Relaxed point defects in MgZn2N2 (P-3m1)

Each is one defect in a periodic cell, named by the atoms that it adds and removes. Nearby atoms may have rearranged, and its site needn't be the most stable one. Unless it was free, the lattice is the bulk crystal's, which may come from another functional.

One interstitial H atom (HMg18N36Zn36, charge -1), relaxed in r2SCAN:
91
Lattice="9.9272 0 0 4.9636 8.5972 0 0 0 11.4592" pbc="T T T"
Mg 6.623 0.007 0.037
Mg 4.955 2.881 0.025
Mg 8.285 2.888 0.012
Mg 3.335 5.704 0.024
Mg 9.901 5.702 0.008
Mg 6.621 5.723 0.057
N 1.664 0.863 0.999
N 9.901 3.845 1.209
N 3.329 3.832 1.274
N 6.622 3.831 1.349
N 4.979 6.678 1.334
N 8.26 6.677 1.319
N 4.938 0.98 1.398
N 8.316 0.986 1.408
N 11.586 6.685 1.372
Zn 3.175 1.901 1.892
Zn 10.073 1.921 1.871
Zn 6.626 1.931 2.009
Zn 11.569 4.718 1.956
Zn 4.955 4.767 2.047
Zn 8.3 4.764 2.044
Zn 9.903 7.641 1.965
Zn 13.265 7.648 1.978
Zn 6.622 7.72 2.014
H 1.582 2.539 2.86
Zn 4.914 0.982 3.7
Zn 8.331 0.991 3.707
Zn 4.955 6.718 3.741
Zn 8.284 6.716 3.737
Zn 11.579 6.676 3.693
Zn 3.274 3.75 3.785
Zn 9.968 3.727 3.809
Zn 6.622 3.8 3.776
Zn 1.637 1.091 3.871
N 6.621 7.706 4.32
N 6.618 1.891 4.406
N 4.955 4.785 4.36
N 8.292 4.783 4.353
N 11.582 4.789 4.442
N 9.937 7.653 4.396
N 13.225 7.654 4.396
N 3.368 1.902 4.609
N 9.856 1.897 4.664
Mg 3.333 0.028 5.748
Mg 4.963 2.821 5.748
Mg 6.62 5.747 5.694
Mg 9.946 5.733 5.704
Mg 13.211 5.738 5.702
Mg 11.577 8.595 5.673
Mg 9.89 0.027 5.765
Mg 8.268 2.82 5.768
Mg 11.581 2.873 5.855
N 6.616 3.805 7.041
N 4.958 6.687 7.014
N 8.27 6.685 7.005
N 1.658 0.949 7.118
N 4.978 0.938 7.119
N 8.251 0.936 7.138
N 3.307 3.832 7.109
N 9.93 3.837 7.116
N 11.58 6.691 7.054
Zn 6.612 1.903 7.731
Zn 4.979 4.786 7.678
Zn 8.255 4.788 7.693
Zn 6.618 7.621 7.729
Zn 9.931 7.62 7.708
Zn 13.225 7.619 7.716
Zn 3.326 1.903 7.754
Zn 9.916 1.904 7.754
Zn 11.584 4.813 7.753
Zn 1.656 0.937 9.446
Zn 3.339 3.838 9.434
Zn 9.905 3.835 9.433
Zn 4.987 0.944 9.48
Zn 8.248 0.942 9.474
Zn 6.61 3.806 9.495
Zn 4.947 6.652 9.465
Zn 8.282 6.659 9.461
Zn 11.583 6.694 9.515
N 6.615 7.6 10.019
N 3.324 1.917 10.066
N 9.916 1.913 10.057
N 4.973 4.77 10.142
N 8.259 4.77 10.108
N 11.587 4.771 10.1
N 6.619 1.903 10.2
N 9.922 7.632 10.156
N 13.243 7.632 10.17
Mg 1.656 2.862 11.332
Mg 4.999 8.562 11.411
Mg 8.244 8.563 11.409

One interstitial H atom (HMg18N36Zn36, atomic moments summing to 0.7 μB), relaxed in r2SCAN:
91
Lattice="9.9272 0 0 4.9636 8.5972 0 0 0 11.4592" pbc="T T T"
Mg 6.621 0.008 0.023
Mg 4.969 2.89 0.007
Mg 3.332 5.712 0.016
Mg 6.619 5.725 0.025
Mg 9.904 5.71 0.002
N 1.663 0.894 1.116
N 3.317 3.822 1.327
N 6.62 3.829 1.334
N 9.909 3.836 1.27
N 4.975 6.684 1.332
N 8.266 6.683 1.321
N 11.586 6.687 1.35
N 4.958 0.964 1.371
N 8.298 0.971 1.383
Zn 3.256 1.895 1.926
Zn 9.99 1.914 1.898
Zn 6.625 1.934 1.999
Zn 4.969 4.777 2.023
Zn 8.278 4.775 2.024
Zn 11.572 4.755 1.98
Zn 9.915 7.634 1.97
Zn 13.255 7.639 1.98
Zn 6.624 7.676 2.016
H 1.535 2.429 2.817
Zn 4.952 0.959 3.71
Zn 8.293 0.965 3.714
Zn 4.951 6.704 3.746
Zn 8.289 6.705 3.745
Zn 11.581 6.685 3.71
Zn 3.306 3.789 3.764
Zn 6.618 3.809 3.772
Zn 9.933 3.773 3.789
Zn 1.641 1.015 3.86
N 6.62 7.676 4.347
N 6.619 1.901 4.407
N 4.964 4.785 4.387
N 8.28 4.783 4.375
N 11.581 4.775 4.403
N 9.937 7.646 4.404
N 13.229 7.647 4.404
N 3.346 1.901 4.505
N 9.877 1.898 4.566
Mg 4.964 2.835 5.741
Mg 6.621 5.744 5.712
Mg 9.947 5.744 5.722
Mg 13.216 5.741 5.717
Mg 11.579 8.593 5.706
Mg 3.347 0.014 5.757
Mg 9.883 0.01 5.77
Mg 8.262 2.833 5.76
Mg 11.586 2.885 5.814
N 4.96 6.694 7.049
N 8.274 6.692 7.037
N 11.58 6.691 7.049
N 4.969 0.948 7.089
N 8.263 0.946 7.103
N 1.658 0.957 7.092
N 3.304 3.827 7.084
N 6.618 3.81 7.062
N 9.933 3.83 7.09
Zn 6.614 1.899 7.733
Zn 9.923 1.908 7.748
Zn 4.968 4.782 7.677
Zn 8.269 4.785 7.689
Zn 11.584 4.807 7.747
Zn 6.622 7.64 7.724
Zn 9.938 7.634 7.736
Zn 13.221 7.63 7.736
Zn 3.319 1.908 7.75
Zn 3.332 3.835 9.442
Zn 9.913 3.831 9.439
Zn 1.656 0.945 9.456
Zn 4.977 0.956 9.487
Zn 8.261 0.952 9.481
Zn 6.609 3.82 9.457
Zn 4.959 6.659 9.453
Zn 8.272 6.665 9.455
Zn 11.584 6.688 9.516
N 3.317 1.918 10.095
N 9.924 1.915 10.088
N 4.97 4.772 10.144
N 8.264 4.772 10.118
N 11.586 4.77 10.114
N 6.617 7.621 10.081
N 9.921 7.637 10.134
N 13.244 7.637 10.146
N 6.62 1.913 10.167
Mg 11.587 2.878 11.373
Mg 4.981 8.557 11.42
Mg 8.266 8.561 11.421
Mg 8.267 2.899 11.45
